Relaxed structures from a DFT study of Se on N's site in free-standing monolayer h-BN

They can include metastable forms and reference structures, such as a clean host or a free molecule. Learned potentials proposed many of the starting structures, and made any amorphous part.

A slab (B81N80Se, charge -1), relaxed in r2SCAN+rVV10:
162
Lattice="22.4948 0 0 -11.2474 19.4811 0 0 0 16" pbc="T T F"
N -1.161 3.477 6.947
N 16.266 3.594 6.93
N 18.781 3.57 6.918
B -2.416 4.225 6.916
B 15.02 4.318 6.927
B 17.537 4.297 6.907
N -2.457 5.704 6.905
N 17.523 5.746 6.879
N 12.513 5.774 6.936
N 15.016 5.765 6.899
B -3.707 6.442 6.882
B -1.224 6.445 6.949
B 11.263 6.499 6.95
B 13.767 6.492 6.906
B 16.275 6.476 6.879
N -3.728 7.903 6.873
N -1.237 7.904 6.925
N 11.261 7.945 6.931
N 13.761 7.939 6.887
N 16.263 7.925 6.863
B -4.977 8.638 6.864
B -2.484 8.63 6.894
B 10.01 8.669 6.948
B 12.512 8.667 6.901
B 15.014 8.657 6.868
N -4.992 10.091 6.861
N -2.496 10.083 6.895
N 10.007 10.114 6.934
N 12.506 10.113 6.887
N 15.004 10.105 6.86
B -6.242 10.827 6.86
B -3.745 10.813 6.88
B -1.251 10.807 6.926
B 11.256 10.842 6.906
B 13.754 10.839 6.869
N -6.254 12.277 6.863
N -3.755 12.262 6.89
N -1.257 12.256 6.935
N 8.752 12.278 6.95
N 11.251 12.286 6.9
N 13.745 12.286 6.866
B -7.505 13.016 6.867
B -5.005 12.996 6.882
B -2.507 12.983 6.92
B 10 13.013 6.928
B 12.496 13.021 6.882
N -5.013 14.442 6.899
N -2.512 14.429 6.938
N -7.517 14.466 6.877
N 9.996 14.455 6.935
N 12.488 14.467 6.884
B -8.771 15.215 6.888
B -6.265 15.179 6.899
B -3.763 15.158 6.931
B 11.241 15.204 6.914
N -6.27 16.622 6.93
N 11.233 16.645 6.928
N -8.785 16.666 6.91
B -10.045 17.441 6.922
B 7.487 0.007 7.023
B 9.989 0.001 7.006
B -0.138 0.236 7.031
N 9.999 1.445 7.01
N 12.497 1.441 6.991
N 14.995 1.435 6.979
N 17.495 1.424 6.983
N 19.992 1.393 7.014
N 7.502 1.45 7.045
B 21.377 1.928 7.013
B 16.258 2.149 6.964
B 18.775 2.127 6.978
B 8.751 2.169 7.029
B 11.251 2.165 6.995
B 13.753 2.16 6.974
N 8.76 3.614 7.029
N 11.258 3.61 6.983
N 13.759 3.604 6.952
B 10.009 4.334 6.999
B 12.512 4.329 6.957
N 0.02 5.728 7.046
N 7.513 5.781 7.045
N 10.012 5.779 6.984
B 8.761 6.501 7.003
N 1.255 7.918 7.012
N 3.757 7.935 7.037
N 6.26 7.944 7.023
N 8.761 7.946 6.981
B 0.004 8.634 6.962
B 2.5 8.645 7.015
B 5.004 8.658 7.021
B 7.508 8.666 6.993
N -0.001 10.084 6.952
N 2.497 10.091 6.994
N 5.001 10.101 7.001
N 7.506 10.109 6.977
B 1.245 10.809 6.975
B 3.746 10.815 6.997
B 6.251 10.825 6.988
B 8.755 10.836 6.953
N 1.241 12.255 6.977
N 3.742 12.258 6.995
N 6.247 12.267 6.985
B -0.009 12.977 6.963
B 2.49 12.977 6.991
B 4.991 12.981 6.994
B 7.497 12.995 6.971
N -0.013 14.422 6.976
N 2.485 14.42 6.998
N 4.984 14.421 7
N 7.491 14.433 6.978
B -1.263 15.148 6.966
B 1.236 15.144 6.993
B 3.735 15.142 7.003
B 6.235 15.145 6.996
B 8.741 15.17 6.967
N -3.764 16.602 6.959
N -1.264 16.592 6.984
N 1.234 16.587 7.001
N 3.729 16.583 7.006
N 6.224 16.58 7.007
N 8.731 16.604 6.989
B -5.017 17.332 6.969
B -2.513 17.319 6.983
B -0.013 17.313 6.997
B 2.484 17.309 7.005
B 4.98 17.306 7.008
B 7.475 17.305 7.008
B -7.527 17.363 6.954
B 9.981 17.362 6.989
N 4.973 18.746 7.005
N 7.452 18.733 7.016
N -7.525 18.799 7.049
N -5.012 18.773 7.019
N -2.509 18.763 7.003
N -0.011 18.757 7.003
N 2.484 18.752 7.002
N 9.953 18.783 7.029
N -10.065 18.902 6.952
B 1.241 19.478 7
B 3.736 19.473 6.997
B 6.227 19.466 7.004
B 8.699 19.453 7.02
B 4.979 0.019 7.072
N 5.005 1.459 7.127
B 6.251 2.173 7.095
N 6.264 3.618 7.114
B 7.51 4.336 7.062
N 2.516 5.769 7.125
N 5.015 5.781 7.111
B 1.256 6.467 7.068
B 3.758 6.491 7.09
B 6.26 6.5 7.059
B 2.456 0.055 7.156
B 0.026 4.263 7.155
B 5.013 4.337 7.169
B 3.758 2.179 7.274
N 3.776 3.623 7.282
B 2.516 4.329 7.275
N 2.522 1.472 7.438
N 1.285 3.613 7.441
B 1.358 2.225 7.864
Se 0.041 1.454 9.14

A slab (B81N80Se, charge -1), relaxed in HSE06:
162
Lattice="22.4557 0 0 -11.2278 19.4472 0 0 0 16" pbc="T T F"
B 7.473 0.007 6.95
B 9.971 0.001 6.9
N 9.981 1.442 6.909
N 12.474 1.438 6.89
N 14.968 1.432 6.906
B 16.229 2.145 6.922
B 8.734 2.165 6.943
B 11.23 2.161 6.9
B 13.728 2.156 6.896
N 8.743 3.607 6.95
N 11.238 3.603 6.903
N 13.735 3.598 6.894
N 16.237 3.587 6.908
N 18.748 3.564 6.929
B -2.412 4.218 6.937
B 9.991 4.326 6.924
B 12.49 4.321 6.897
B 14.993 4.311 6.896
B 17.506 4.289 6.91
N -2.454 5.694 6.927
N 17.492 5.736 6.895
N 9.994 5.768 6.922
N 12.49 5.764 6.895
N 14.989 5.755 6.89
B -3.701 6.431 6.905
B 8.745 6.49 6.941
B 11.243 6.488 6.905
B 13.743 6.48 6.89
B 16.246 6.464 6.89
N -3.723 7.889 6.896
N -1.236 7.89 6.927
N 8.745 7.932 6.925
N 11.241 7.931 6.9
N 13.737 7.925 6.888
N 16.234 7.911 6.886
B -4.969 8.622 6.888
B -2.481 8.614 6.902
B 0.003 8.619 6.94
B 14.987 8.642 6.886
B 7.494 8.651 6.931
B 9.992 8.654 6.908
B 12.489 8.652 6.892
N -4.985 10.073 6.883
N -2.493 10.065 6.89
N -0.002 10.066 6.909
N 2.492 10.073 6.923
N 4.992 10.083 6.921
N 7.492 10.091 6.912
N 9.989 10.096 6.901
N 12.484 10.095 6.89
N 14.977 10.088 6.884
B -6.232 10.807 6.883
B -3.74 10.794 6.883
B -1.25 10.788 6.892
B 1.242 10.79 6.906
B 3.738 10.796 6.912
B 6.239 10.806 6.91
B 8.739 10.817 6.904
B 11.236 10.823 6.895
B 13.73 10.82 6.887
N -3.75 12.24 6.878
N -1.256 12.234 6.88
N 1.238 12.233 6.887
N 3.734 12.236 6.894
N 6.235 12.245 6.901
N -6.244 12.255 6.882
N 8.736 12.257 6.903
N 11.231 12.265 6.895
N 13.721 12.265 6.887
B -7.493 12.993 6.886
B -4.997 12.972 6.881
B -2.504 12.96 6.877
B -0.01 12.954 6.879
B 2.485 12.954 6.887
B 4.982 12.958 6.897
B 7.483 12.972 6.906
B 9.982 12.991 6.905
B 12.474 12.999 6.893
N -7.505 14.44 6.892
N -5.005 14.416 6.884
N -2.509 14.403 6.876
N -0.014 14.397 6.873
N 2.48 14.395 6.881
N 4.975 14.395 6.898
N 7.477 14.408 6.915
N 9.978 14.429 6.918
N 12.466 14.442 6.898
B -3.757 15.132 6.885
B -1.261 15.122 6.875
B 1.233 15.117 6.877
B 3.728 15.116 6.891
B 6.223 15.118 6.916
B 8.725 15.144 6.932
B -8.756 15.188 6.903
B -6.255 15.152 6.895
B 11.22 15.178 6.918
N -8.771 16.636 6.923
N -6.26 16.592 6.916
N -3.758 16.573 6.898
N -1.262 16.563 6.879
N 1.231 16.558 6.877
N 3.722 16.554 6.896
N 6.212 16.55 6.933
N 11.213 16.616 6.939
B -5.009 17.301 6.928
B -2.51 17.289 6.896
B -0.014 17.283 6.879
B 2.479 17.278 6.888
B 4.971 17.275 6.92
B -10.028 17.411 6.939
N -2.505 18.73 6.91
N -0.012 18.724 6.884
N 2.478 18.719 6.891
N 4.963 18.712 6.928
B 1.238 19.444 6.887
B 3.729 19.439 6.908
B 4.971 0.018 7.042
N 7.488 1.448 6.97
N 17.464 1.421 6.953
N 19.957 1.39 7.028
B 21.339 1.925 7.042
B 18.742 2.123 6.977
B 6.24 2.169 7.039
N -1.16 3.471 6.971
B 7.496 4.328 6.994
N 7.5 5.771 6.98
B -1.223 6.434 6.961
B 3.751 6.48 7.05
B 6.249 6.489 6.999
N 1.252 7.904 6.983
N 3.75 7.921 6.984
N 6.248 7.929 6.958
B 2.495 8.629 6.964
B 4.994 8.643 6.954
N 8.715 16.575 6.964
B -7.515 17.332 6.953
B 7.46 17.275 6.966
B 9.962 17.332 6.992
N -5.004 18.74 6.969
N 7.438 18.7 6.988
N -7.512 18.766 7.041
N 9.934 18.75 7.049
N -10.048 18.868 6.973
B 6.215 19.432 6.959
B 8.684 19.419 7.023
B -0.137 0.237 7.07
N 4.996 1.456 7.092
N 6.253 3.611 7.056
B 5.005 4.33 7.125
N 0.02 5.718 7.053
N 2.511 5.759 7.105
N 5.006 5.771 7.062
B 1.253 6.456 7.055
B 2.453 0.053 7.16
B 0.026 4.256 7.167
B 3.754 2.176 7.253
N 3.771 3.617 7.254
B 2.513 4.323 7.261
N 2.522 1.47 7.434
N 1.286 3.608 7.444
B 1.357 2.22 7.854
Se 0.035 1.439 9.127

A slab (B81N80Se, charge -1), relaxed in HSE06:
162
Lattice="22.4557 0 0 -11.2278 19.4472 0 0 0 16" pbc="T T F"
B 4.98 0 7.025
B 7.479 -0.001 6.993
B 9.978 0 6.983
B 12.478 0 6.984
B 14.977 0 6.996
B 17.476 0 7.029
N 4.97 1.438 7.034
N 7.476 1.44 7.001
N 9.978 1.44 6.99
N 12.478 1.44 6.991
N 14.98 1.44 7.004
N 17.486 1.438 7.037
B 6.215 2.155 7.019
B 8.724 2.158 6.998
B 11.228 2.159 6.993
B 13.732 2.158 6.999
B 16.241 2.155 7.022
N 6.226 3.597 7.024
N 8.727 3.6 7.002
N 11.228 3.6 6.997
N 13.728 3.6 7.003
N 16.229 3.597 7.026
B 4.967 4.308 7.04
B 7.472 4.315 7.011
B 9.976 4.318 7
B 12.479 4.319 7
B 14.983 4.315 7.012
B 17.489 4.308 7.041
N -2.482 5.744 7.028
N 2.482 5.744 7.028
N 0 5.762 7.041
N 4.98 5.754 7.019
N 7.479 5.759 7.007
N 9.978 5.761 7
N 12.477 5.761 7
N 14.976 5.759 7.007
N 17.475 5.754 7.02
B -3.726 6.465 7.012
B -1.242 6.472 7.019
B 1.242 6.472 7.019
B 3.726 6.465 7.012
B 6.226 6.474 7.006
B 8.727 6.479 7
B 11.228 6.481 6.998
B 13.729 6.479 7
B 16.23 6.474 7.007
N -3.737 7.915 6.99
N -1.246 7.921 6.988
N 1.247 7.921 6.989
N 3.737 7.914 6.991
N 6.233 7.919 6.994
N 8.731 7.922 6.995
N 11.228 7.923 6.995
N 13.725 7.922 6.995
N 16.222 7.919 6.993
B -4.983 8.636 6.986
B -2.491 8.637 6.982
B 0 8.637 6.981
B 2.491 8.637 6.983
B 4.983 8.636 6.988
B 7.48 8.641 6.992
B 9.979 8.644 6.994
B 12.477 8.644 6.994
B 14.975 8.641 6.991
N -4.989 10.081 6.976
N -2.494 10.082 6.969
N 0 10.083 6.968
N 2.495 10.082 6.971
N 4.989 10.081 6.979
N 7.484 10.084 6.987
N 9.98 10.087 6.992
N 12.476 10.087 6.991
N 14.971 10.084 6.985
B -6.236 10.805 6.979
B -3.741 10.802 6.97
B -1.247 10.801 6.966
B 1.247 10.801 6.966
B 3.741 10.802 6.972
B 6.236 10.805 6.981
B 8.732 10.809 6.99
B 11.228 10.811 6.994
B 13.724 10.809 6.988
N -6.239 12.247 6.976
N -3.743 12.244 6.966
N -1.248 12.244 6.961
N 1.248 12.244 6.962
N 3.743 12.244 6.968
N 6.239 12.247 6.979
N 8.734 12.251 6.991
N 11.228 12.252 6.998
N 13.722 12.251 6.99
B -7.488 12.975 6.985
B -4.991 12.967 6.971
B -2.495 12.964 6.963
B 0 12.964 6.961
B 2.496 12.964 6.965
B 4.991 12.967 6.974
B 7.488 12.975 6.988
B 9.981 12.98 7.001
B 12.474 12.98 7
N -7.489 14.415 6.99
N -4.991 14.406 6.972
N -2.495 14.405 6.964
N 0 14.405 6.962
N 2.495 14.405 6.966
N 4.991 14.406 6.976
N 7.49 14.415 6.993
N 9.982 14.419 7.014
N 12.473 14.419 7.013
B -8.739 15.149 7.009
B -6.241 15.132 6.984
B -3.744 15.127 6.97
B -1.248 15.126 6.965
B 1.248 15.126 6.966
B 3.744 15.127 6.973
B 6.241 15.132 6.988
B 8.739 15.149 7.012
B 11.228 15.154 7.032
N -8.741 16.587 7.027
N -6.238 16.568 6.993
N -3.743 16.566 6.975
N -1.248 16.566 6.969
N 1.248 16.566 6.97
N 3.743 16.566 6.978
N 6.239 16.568 6.997
N 8.741 16.587 7.03
B -7.491 17.296 7.021
B -4.994 17.289 6.988
B -2.497 17.287 6.974
B 0 17.287 6.972
B 2.497 17.287 6.977
B 4.994 17.289 6.992
B 7.491 17.296 7.025
N -7.484 18.726 7.045
N -4.992 18.727 6.997
N -2.496 18.727 6.981
N 0 18.727 6.979
N 2.496 18.727 6.984
N 4.992 18.727 7.001
N 7.484 18.726 7.049
B 2.488 0.005 7.114
B 19.968 0.005 7.116
N 2.457 1.429 7.147
N 19.998 1.429 7.149
B 3.695 2.146 7.084
B 18.761 2.146 7.086
N -1.218 3.572 7.143
N 1.218 3.572 7.142
N 3.725 3.591 7.077
N 18.731 3.591 7.079
B -2.458 4.286 7.081
B 0 4.311 7.112
B 2.458 4.286 7.08
N 11.228 16.588 7.069
B -9.992 17.337 7.077
B 9.993 17.337 7.078
N -9.99 18.768 7.14
N 9.99 18.768 7.141
B 0 0.135 7.318
B -1.137 2.095 7.332
B 1.137 2.094 7.331
Se 0.001 1.444 9.039

A slab (B81N80Se, charge -2, net moment 1 μB), relaxed in r2SCAN+rVV10:
162
Lattice="22.4948 0 0 -11.2474 19.4811 0 0 0 16" pbc="T T F"
N 1.25 12.266 6.95
B 0 12.987 6.947
N 0 14.431 6.944
N 2.5 14.431 6.95
B -1.25 15.152 6.948
B 1.25 15.152 6.948
B 4.989 0 7.034
B 7.492 -0.001 6.991
B 9.996 0 6.974
B 12.499 0 6.973
B 15.003 -0.001 6.99
B 17.506 0 7.033
N 4.979 1.44 7.043
N 7.489 1.442 7.002
N 9.995 1.443 6.984
N 12.5 1.443 6.984
N 15.006 1.442 7.001
N 17.517 1.44 7.042
B 6.227 2.159 7.025
B 8.739 2.162 6.997
B 11.248 2.163 6.988
B 13.756 2.162 6.996
B 16.268 2.159 7.024
N 6.238 3.603 7.031
N 8.743 3.606 7.004
N 11.248 3.606 6.995
N 13.752 3.606 7.003
N 16.258 3.603 7.03
B 7.486 4.323 7.016
B 9.994 4.326 7
B 12.501 4.326 7
B 15.009 4.323 7.015
B 17.519 4.316 7.05
N -2.486 5.757 7.042
N 2.487 5.757 7.042
N 4.99 5.765 7.03
N 7.493 5.769 7.013
N 9.996 5.771 7.002
N 12.499 5.771 7.002
N 15.003 5.769 7.012
N 17.506 5.765 7.03
B -3.733 6.478 7.024
B -1.244 6.486 7.033
B 1.245 6.486 7.034
B 3.734 6.478 7.024
B 6.238 6.486 7.015
B 8.743 6.49 7.005
B 11.248 6.492 7.001
B 13.753 6.49 7.004
B 16.258 6.486 7.014
N -3.743 7.93 6.999
N -1.248 7.936 6.999
N 1.249 7.936 6.999
N 3.744 7.93 7
N 6.245 7.933 7
N 8.746 7.936 7
N 11.248 7.937 6.999
N 13.749 7.936 6.999
N 16.251 7.933 7
B -4.992 8.652 6.993
B -2.496 8.654 6.989
B 0 8.654 6.988
B 2.496 8.654 6.989
B 4.992 8.652 6.993
B 7.494 8.656 6.996
B 9.996 8.659 6.999
B 12.499 8.659 6.998
B 15.001 8.656 6.996
N -4.997 10.099 6.979
N -2.499 10.101 6.97
N 0 10.102 6.967
N 2.499 10.101 6.97
N 4.998 10.099 6.979
N 7.498 10.102 6.99
N 9.998 10.104 6.998
N 12.498 10.104 6.998
N 14.998 10.102 6.99
B -6.247 10.824 6.982
B -3.748 10.821 6.969
B -1.249 10.821 6.961
B 1.25 10.821 6.961
B 3.748 10.821 6.969
B 6.247 10.824 6.982
B 8.748 10.828 6.995
B 11.248 10.829 7.001
B 13.748 10.828 6.995
N -6.249 12.268 6.979
N -3.749 12.266 6.961
N -1.25 12.266 6.95
N 3.75 12.266 6.96
N 6.25 12.268 6.978
N 8.749 12.271 6.997
N 11.248 12.272 7.008
N 13.746 12.271 6.998
B -7.5 12.996 6.991
B -4.999 12.989 6.969
B -2.499 12.987 6.953
B 2.5 12.987 6.952
B 5 12.989 6.968
B 7.501 12.996 6.991
B 9.999 13.001 7.011
B 12.497 13.001 7.011
N -7.502 14.439 6.998
N -4.999 14.431 6.97
N -2.499 14.431 6.951
N 5 14.431 6.969
N 7.502 14.439 6.997
N 10 14.442 7.027
N 12.496 14.442 7.027
B -8.754 15.174 7.022
B -6.251 15.158 6.988
B -3.75 15.153 6.962
B 3.751 15.153 6.961
B 6.251 15.158 6.987
B 8.754 15.174 7.021
B 11.248 15.178 7.048
N -8.755 16.614 7.041
N -6.249 16.596 6.999
N -3.749 16.595 6.968
N -1.25 16.595 6.952
N 1.25 16.595 6.952
N 3.749 16.595 6.967
N 6.249 16.596 6.998
N 8.756 16.614 7.041
B -7.503 17.325 7.033
B -5.002 17.319 6.989
B -2.501 17.317 6.964
B 0 17.317 6.956
B 2.502 17.317 6.963
B 5.003 17.319 6.988
B 7.503 17.325 7.032
N -5 18.759 7
N -2.5 18.76 6.973
N 0 18.76 6.965
N 2.501 18.76 6.972
N 5 18.759 6.999
B 2.493 0.004 7.125
B 20.003 0.004 7.125
B 3.702 2.151 7.093
B 18.793 2.151 7.092
N 3.732 3.598 7.088
N 18.763 3.598 7.087
B -2.464 4.296 7.092
B 0 4.322 7.125
B 2.464 4.296 7.093
B 4.976 4.316 7.051
N 0 5.775 7.058
N 11.248 16.614 7.086
B -10.009 17.364 7.092
B 10.01 17.364 7.092
N -7.496 18.759 7.057
N 7.497 18.759 7.056
N 2.462 1.431 7.151
N 20.034 1.431 7.151
N -1.22 3.582 7.151
N 1.221 3.582 7.152
N -10.006 18.798 7.153
N 10.006 18.797 7.153
B 0 0.126 7.331
B -1.139 2.102 7.328
B 1.14 2.102 7.328
Se 0 1.442 9.056

A slab (B81N80Se, charge +1), relaxed in HSE06:
162
Lattice="22.4557 0 0 -11.2278 19.4472 0 0 0 16" pbc="T T F"
B 11.228 6.483 6.948
N 11.228 7.923 6.946
B 12.475 8.643 6.95
B 9.981 0.001 6.994
B 12.475 0.001 6.993
N 9.98 1.441 6.984
N 12.475 1.441 6.984
B 8.737 2.163 7.004
B 11.228 2.162 6.973
B 13.719 2.163 7.004
N 8.733 3.602 6.989
N 11.228 3.602 6.962
N 13.722 3.602 6.988
B 7.491 4.325 7.017
B 9.982 4.323 6.965
B 12.474 4.323 6.964
B 14.965 4.325 7.016
N 7.486 5.763 6.995
N 9.981 5.762 6.955
N 12.475 5.762 6.954
N 14.97 5.763 6.993
B 6.243 6.486 7.019
B 8.735 6.484 6.965
B 13.721 6.484 6.964
B 16.213 6.486 7.017
N 6.239 7.923 6.993
N 8.733 7.923 6.957
N 13.723 7.923 6.956
N 16.217 7.923 6.991
B -4.994 8.646 7.008
B 4.994 8.646 7.009
B 7.487 8.644 6.969
B 9.981 8.643 6.95
B 14.968 8.644 6.967
N -4.991 10.084 6.989
N -2.495 10.081 7.023
N 0 10.081 7.043
N 2.495 10.081 7.023
N 4.991 10.084 6.99
N 7.486 10.083 6.967
N 9.981 10.083 6.957
N 12.475 10.083 6.957
N 14.97 10.084 6.966
B -6.239 10.803 6.978
B -3.743 10.804 6.998
B -1.248 10.804 7.02
B 1.248 10.804 7.02
B 3.744 10.804 6.999
B 6.239 10.803 6.979
B 8.733 10.802 6.969
B 11.228 10.801 6.967
B 13.722 10.802 6.968
N -6.238 12.244 6.989
N -3.743 12.244 6.991
N -1.248 12.243 6.996
N 1.248 12.243 6.997
N 3.743 12.244 6.991
N 6.238 12.244 6.99
N 8.733 12.244 6.993
N 11.228 12.243 6.996
N 13.723 12.244 6.992
B -7.485 12.96 7.008
B -4.99 12.964 6.998
B -2.495 12.965 6.993
B 0 12.965 6.992
B 2.495 12.965 6.993
B 4.991 12.964 6.998
B 7.485 12.96 7.008
B 9.98 12.958 7.019
B 12.476 12.959 7.019
N -4.992 14.407 7.021
N -2.496 14.406 6.995
N 0 14.405 6.986
N 2.496 14.406 6.995
N 4.992 14.407 7.021
B -3.743 15.125 7.018
B -1.248 15.126 6.99
B 1.248 15.126 6.99
B 3.743 15.125 7.018
N -3.745 16.568 7.04
N -1.248 16.567 6.993
N 1.249 16.567 6.993
N 3.745 16.568 7.04
B -2.495 17.287 7.016
B 0 17.287 6.989
B 2.495 17.287 7.016
N -2.497 18.728 7.018
N 0 18.728 6.986
N 2.497 18.728 7.018
B 7.488 0.001 7.063
B 14.968 0.001 7.062
N 7.487 1.441 7.052
N 14.969 1.441 7.051
B 6.25 2.164 7.111
B 16.206 2.164 7.11
N 6.24 3.603 7.083
N 16.216 3.603 7.082
B 5.003 4.329 7.144
B 17.453 4.329 7.142
N 4.993 5.764 7.085
N 17.463 5.764 7.083
B 3.752 6.491 7.114
B 18.704 6.491 7.113
N -3.744 7.924 7.055
N -1.247 7.919 7.131
N 1.247 7.919 7.131
N 3.744 7.924 7.056
B -2.497 8.645 7.067
B 0 8.645 7.103
B 2.497 8.645 7.068
N -7.485 14.403 7.055
N 7.485 14.403 7.055
N 9.98 14.402 7.085
N 12.475 14.403 7.085
B -6.237 15.123 7.065
B 6.237 15.123 7.065
B 8.73 15.113 7.113
B 11.228 15.111 7.144
B 13.726 15.113 7.113
N -6.241 16.568 7.128
N 6.241 16.568 7.128
B -4.988 17.285 7.1
B 4.988 17.285 7.1
N -4.993 18.729 7.127
N 4.994 18.729 7.127
B 4.999 0 7.234
B 17.457 0 7.233
N 5 1.442 7.221
N 17.456 1.442 7.22
N -2.501 5.77 7.223
N 2.501 5.77 7.224
B -1.251 6.49 7.236
B 1.252 6.49 7.237
N -8.729 16.557 7.222
N 8.729 16.557 7.222
B -7.481 17.279 7.235
B 7.481 17.279 7.234
N 3.752 3.607 7.29
N 18.704 3.607 7.289
N 0 5.76 7.35
N 11.228 16.555 7.29
N -7.487 18.728 7.348
N 7.487 18.728 7.347
B 3.783 2.171 7.361
B 18.673 2.171 7.36
B 2.524 4.351 7.362
B 19.932 4.351 7.362
B 9.969 17.247 7.361
B 12.487 17.247 7.361
N 2.542 1.447 7.639
N 19.914 1.447 7.639
N -1.276 3.639 7.64
N 1.276 3.639 7.64
B 0 4.351 7.573
N -9.962 18.683 7.639
N 9.962 18.683 7.639
B -8.708 19.433 7.572
B 8.708 19.433 7.572
B 1.442 2.273 7.942
B 21.014 2.273 7.941
B 11.228 19.223 7.941
Se 0 1.44 9.054

A slab (B81N80Se, net moment 1 μB), relaxed in HSE06:
162
Lattice="22.4557 0 0 -11.2278 19.4472 0 0 0 16" pbc="T T F"
N -3.742 12.245 6.947
N -1.247 12.245 6.944
N 1.249 12.245 6.948
B -2.494 12.966 6.943
B 0.001 12.966 6.942
N -2.494 14.406 6.944
N 0.001 14.406 6.939
B -1.247 15.127 6.942
B 1.249 15.127 6.949
N -1.247 16.567 6.947
B 7.486 0.001 7.01
B 9.981 0.001 6.962
B 12.477 0.001 6.971
B 14.972 0.001 7.031
N 7.485 1.441 7.01
N 9.981 1.442 6.964
N 12.477 1.442 6.972
N 14.973 1.441 7.031
B 8.733 2.161 6.981
B 11.229 2.162 6.963
B 13.725 2.161 6.995
N 6.236 3.601 7.045
N 8.732 3.602 6.975
N 11.229 3.602 6.96
N 13.726 3.602 6.988
B 7.484 4.321 6.998
B 9.981 4.322 6.961
B 12.477 4.322 6.967
B 14.974 4.321 7.013
N 4.989 5.761 7.046
N 7.485 5.762 6.983
N 9.981 5.763 6.955
N 12.477 5.763 6.96
N 14.973 5.762 6.994
B 6.237 6.482 6.999
B 8.733 6.483 6.962
B 11.229 6.483 6.953
B 13.725 6.483 6.969
B 16.221 6.482 7.009
N -3.74 7.922 7.016
N 3.743 7.922 7.012
N 6.238 7.923 6.977
N 8.733 7.923 6.956
N 11.229 7.924 6.951
N 13.725 7.923 6.959
N 16.22 7.923 6.981
B -4.988 8.643 6.984
B -2.493 8.643 7.012
B 0.001 8.644 7.03
B 2.496 8.644 7.011
B 4.99 8.643 6.982
B 7.486 8.644 6.963
B 9.981 8.644 6.954
B 12.477 8.644 6.954
B 14.972 8.644 6.964
N -4.989 10.084 6.962
N -2.494 10.084 6.972
N 0.001 10.084 6.981
N 2.496 10.084 6.975
N 4.991 10.084 6.966
N 7.486 10.085 6.962
N 9.981 10.085 6.961
N 12.476 10.085 6.96
N 14.972 10.085 6.958
B -6.237 10.805 6.958
B -3.741 10.804 6.958
B -1.246 10.805 6.964
B 1.249 10.805 6.967
B 3.744 10.805 6.964
B 6.239 10.805 6.965
B 8.734 10.806 6.969
B 11.229 10.806 6.97
B 13.724 10.806 6.964
N -6.237 12.246 6.962
N 3.744 12.245 6.958
N 6.239 12.246 6.975
N 8.734 12.247 6.99
N 11.229 12.247 6.996
N 13.723 12.247 6.982
B -7.485 12.967 6.985
B -4.989 12.966 6.958
B 2.496 12.966 6.953
B 4.992 12.966 6.973
B 7.487 12.967 6.998
B 9.982 12.968 7.015
B 12.476 12.968 7.01
N -7.485 14.408 7.017
N -4.99 14.407 6.972
N 2.497 14.406 6.956
N 4.992 14.407 6.991
N 7.487 14.408 7.034
B -6.237 15.127 7.012
B -3.742 15.127 6.964
B 3.744 15.127 6.982
B 6.239 15.127 7.033
N -3.742 16.567 6.981
N 1.249 16.567 6.956
N 3.744 16.567 7.001
B -4.989 17.287 7.029
B -2.494 17.287 6.966
B 0.001 17.287 6.952
B 2.497 17.287 6.981
N -2.495 18.728 6.973
N 0.001 18.728 6.956
N 2.497 18.728 6.99
B 4.993 -0.001 7.136
N 4.991 1.44 7.134
B 6.237 2.161 7.059
B 16.221 2.161 7.081
N 16.222 3.601 7.065
B 4.988 4.321 7.091
B 17.47 4.321 7.108
N -2.492 5.763 7.143
N 2.494 5.763 7.134
N 17.469 5.761 7.059
B -3.74 6.482 7.069
B -1.245 6.486 7.14
B 1.248 6.486 7.136
B 3.742 6.482 7.06
N -1.246 7.924 7.054
N 1.248 7.924 7.052
N 9.982 14.409 7.067
N 12.476 14.409 7.06
B -8.732 15.128 7.07
B 8.734 15.128 7.083
B 11.229 15.13 7.11
N -8.731 16.568 7.144
N -6.236 16.567 7.054
N 6.238 16.567 7.078
B -7.482 17.287 7.14
B 4.991 17.287 7.053
N -4.989 18.727 7.052
N 4.991 18.727 7.077
B 17.465 -0.001 7.16
N 17.467 1.44 7.158
B 3.748 2.16 7.243
N 3.742 3.601 7.196
N 18.716 3.602 7.214
B 2.496 4.327 7.243
N 0.001 5.768 7.22
N 8.733 16.568 7.159
N 11.229 16.568 7.215
B 7.484 17.287 7.161
N -7.48 18.725 7.22
N 7.482 18.725 7.242
B 18.71 2.16 7.263
B -2.494 4.327 7.255
B -9.975 17.285 7.256
B 9.978 17.285 7.264
N 2.511 1.436 7.435
N -1.248 3.618 7.443
N 1.251 3.617 7.435
B 0.002 4.337 7.385
N -9.967 18.718 7.443
B -8.719 19.441 7.385
B 8.722 19.441 7.401
N 19.948 1.437 7.451
N 9.97 18.719 7.451
B 1.32 2.203 7.685
B 21.139 2.204 7.695
B 11.23 19.367 7.695
Se 0.007 1.445 9.061
